Relaxed structures from a DFT study of CH3C(C)CHC(C)CH2 adsorbed on Ru(0001) precovered with 3.9 O per nm²

They can include metastable forms and reference structures, such as a clean host or a free molecule. Learned potentials proposed many of the starting structures, and made any amorphous part.

A slab (C7H6O4Ru64), relaxed in rev-vdW-DF2 with the first 32 atoms held:
81
Lattice="10.8425 0 0 -5.4212 9.3898 0 0 0 25" pbc="T T F"
Ru 0 1.565 6
Ru 2.711 1.565 6
Ru 5.421 1.565 6
Ru 8.132 1.565 6
Ru -1.355 3.912 6
Ru 1.355 3.912 6
Ru 4.066 3.912 6
Ru 6.777 3.912 6
Ru -2.711 6.26 6
Ru 0 6.26 6
Ru 2.711 6.26 6
Ru 5.421 6.26 6
Ru -4.066 8.607 6
Ru -1.355 8.607 6
Ru 1.355 8.607 6
Ru 4.066 8.607 6
Ru 1.355 0.783 8.138
Ru 4.066 0.783 8.138
Ru 6.777 0.783 8.138
Ru 9.487 0.783 8.138
Ru 0 3.13 8.138
Ru 2.711 3.13 8.138
Ru 5.421 3.13 8.138
Ru 8.132 3.13 8.138
Ru -1.355 5.477 8.138
Ru 1.355 5.477 8.138
Ru 4.066 5.477 8.138
Ru 6.777 5.477 8.138
Ru -2.711 7.825 8.138
Ru 0 7.825 8.138
Ru 2.711 7.825 8.138
Ru 5.421 7.825 8.138
Ru 8.155 1.551 10.247
Ru 0.011 6.245 10.248
Ru -1.345 8.604 10.249
Ru 0.006 1.538 10.267
Ru 2.717 1.558 10.253
Ru 5.433 1.554 10.264
Ru -1.379 3.924 10.278
Ru 1.361 3.917 10.32
Ru 4.04 3.925 10.32
Ru 6.783 3.925 10.282
Ru -2.702 6.232 10.285
Ru 2.717 6.241 10.253
Ru 5.418 6.248 10.263
Ru -4.077 8.6 10.261
Ru 1.349 8.623 10.281
Ru 4.085 8.634 10.301
Ru 5.41 3.14 12.304
Ru -2.705 7.835 12.291
Ru 1.397 0.721 12.435
Ru 4.171 0.726 12.357
Ru 6.73 0.74 12.375
Ru -0.031 3.203 12.43
Ru 8.087 3.222 12.373
Ru 6.854 5.438 12.388
Ru -1.438 5.457 12.386
Ru 1.391 5.5 12.416
Ru 4.051 5.468 12.434
Ru -0.015 7.925 12.369
Ru 2.725 7.864 12.36
Ru 5.451 7.868 12.37
Ru 9.535 0.747 12.502
Ru 2.724 3.169 12.485
O 8.011 1.606 13.591
O -0.087 6.348 13.562
O 5.53 6.277 13.59
C 2.858 1.392 13.653
C 0.132 1.517 13.695
O 2.722 6.361 13.672
C 0.361 2.704 14.488
C 2.896 2.437 14.621
C -0.751 3.584 14.623
C 1.712 3.206 14.738
H -1.731 3.15 14.813
H 5.031 2.416 14.961
H -0.58 4.587 15.021
H 1.775 4.159 15.277
C 4.106 2.756 15.456
H 4.177 3.835 15.656
H 4.036 2.228 16.423

A slab (C7H6O4Ru64), relaxed in rev-vdW-DF2 with the first 32 atoms held:
81
Lattice="10.8425 0 0 -5.4212 9.3898 0 0 0 25" pbc="T T F"
Ru 0 1.565 6
Ru 2.711 1.565 6
Ru 5.421 1.565 6
Ru 8.132 1.565 6
Ru -1.355 3.912 6
Ru 1.355 3.912 6
Ru 4.066 3.912 6
Ru 6.777 3.912 6
Ru -2.711 6.26 6
Ru 0 6.26 6
Ru 2.711 6.26 6
Ru 5.421 6.26 6
Ru -4.066 8.607 6
Ru -1.355 8.607 6
Ru 1.355 8.607 6
Ru 4.066 8.607 6
Ru 1.355 0.783 8.138
Ru 4.066 0.783 8.138
Ru 6.777 0.783 8.138
Ru 9.487 0.783 8.138
Ru 0 3.13 8.138
Ru 2.711 3.13 8.138
Ru 5.421 3.13 8.138
Ru 8.132 3.13 8.138
Ru -1.355 5.477 8.138
Ru 1.355 5.477 8.138
Ru 4.066 5.477 8.138
Ru 6.777 5.477 8.138
Ru -2.711 7.825 8.138
Ru 0 7.825 8.138
Ru 2.711 7.825 8.138
Ru 5.421 7.825 8.138
Ru 8.142 1.56 10.249
Ru 1.374 3.921 10.25
Ru 5.432 6.236 10.237
Ru 5.424 1.539 10.299
Ru -0.003 1.558 10.286
Ru 2.717 1.564 10.252
Ru -1.381 3.94 10.297
Ru 4.052 3.886 10.258
Ru 6.796 3.893 10.268
Ru -2.707 6.232 10.258
Ru 0.003 6.247 10.262
Ru 2.692 6.264 10.276
Ru -4.074 8.617 10.263
Ru -1.327 8.611 10.288
Ru 1.367 8.616 10.286
Ru 4.056 8.613 10.294
Ru 5.397 3.135 12.305
Ru 3.995 5.415 12.321
Ru -2.734 7.871 12.341
Ru 4.157 0.722 12.396
Ru 6.712 0.747 12.406
Ru 1.308 0.767 12.362
Ru 9.566 0.801 12.375
Ru -0.029 3.155 12.366
Ru 2.725 3.175 12.439
Ru 8.143 3.177 12.381
Ru 6.756 5.413 12.448
Ru 1.387 5.479 12.438
Ru 2.781 7.799 12.431
Ru 0.039 7.909 12.387
Ru 5.423 7.903 12.366
Ru -1.442 5.493 12.539
O 2.747 1.478 13.567
O 8.134 1.562 13.561
C 5.291 6.071 13.609
O 0.051 6.381 13.635
O 1.28 3.873 13.667
C -2.87 6.329 13.724
C 5.124 7.255 14.407
C 3.725 7.763 14.516
C -3.14 7.458 14.553
C -4.516 7.985 14.659
H 3.035 7.03 14.96
H 3.64 8.749 14.993
H -4.605 8.952 15.17
H -1.128 7.662 15.324
C -2.146 7.994 15.557
H -2.171 9.094 15.584
H -2.407 7.624 16.563

A slab (C7H6O4Ru64), relaxed in rev-vdW-DF2 with the first 32 atoms held:
81
Lattice="10.8425 0 0 -5.4212 9.3898 0 0 0 25" pbc="T T F"
Ru 0 1.565 6
Ru 2.711 1.565 6
Ru 5.421 1.565 6
Ru 8.132 1.565 6
Ru -1.355 3.912 6
Ru 1.355 3.912 6
Ru 4.066 3.912 6
Ru 6.777 3.912 6
Ru -2.711 6.26 6
Ru 0 6.26 6
Ru 2.711 6.26 6
Ru 5.421 6.26 6
Ru -4.066 8.607 6
Ru -1.355 8.607 6
Ru 1.355 8.607 6
Ru 4.066 8.607 6
Ru 1.355 0.783 8.138
Ru 4.066 0.783 8.138
Ru 6.777 0.783 8.138
Ru 9.487 0.783 8.138
Ru 0 3.13 8.138
Ru 2.711 3.13 8.138
Ru 5.421 3.13 8.138
Ru 8.132 3.13 8.138
Ru -1.355 5.477 8.138
Ru 1.355 5.477 8.138
Ru 4.066 5.477 8.138
Ru 6.777 5.477 8.138
Ru -2.711 7.825 8.138
Ru 0 7.825 8.138
Ru 2.711 7.825 8.138
Ru 5.421 7.825 8.138
Ru 5.415 6.257 10.25
Ru -1.332 8.588 10.246
Ru 1.339 8.62 10.242
Ru 0.011 1.538 10.266
Ru 2.716 1.558 10.252
Ru 5.441 1.558 10.256
Ru 8.144 1.551 10.258
Ru -1.375 3.926 10.282
Ru 1.371 3.903 10.302
Ru 4.043 3.923 10.301
Ru 6.783 3.93 10.278
Ru -2.704 6.233 10.287
Ru 2.722 6.241 10.29
Ru 0.006 6.261 10.253
Ru -4.084 8.592 10.267
Ru 4.091 8.63 10.293
Ru 4.136 0.738 12.332
Ru 5.426 3.107 12.293
Ru -2.677 7.834 12.293
Ru 1.412 0.711 12.438
Ru 6.731 0.784 12.428
Ru -0.023 3.197 12.424
Ru 8.093 3.227 12.369
Ru -1.448 5.447 12.393
Ru 6.842 5.444 12.391
Ru 1.425 5.462 12.377
Ru 3.999 5.487 12.385
Ru 2.738 7.845 12.356
Ru -0.009 7.893 12.428
Ru 5.409 7.857 12.382
Ru 9.565 0.771 12.499
Ru 2.741 3.203 12.522
O -0.017 6.226 13.549
O 8.075 1.67 13.601
O 5.432 6.24 13.573
C 2.867 1.373 13.668
C 0.16 1.518 13.697
O 1.442 8.575 13.663
C 0.392 2.704 14.49
C 2.923 2.42 14.631
C 1.747 3.207 14.736
C -0.717 3.576 14.651
H -1.698 3.141 14.83
H 5.049 2.333 15.002
H -0.545 4.578 15.047
H 1.809 4.146 15.297
C 4.13 2.706 15.482
H 4.232 3.784 15.676
H 4.028 2.189 16.451
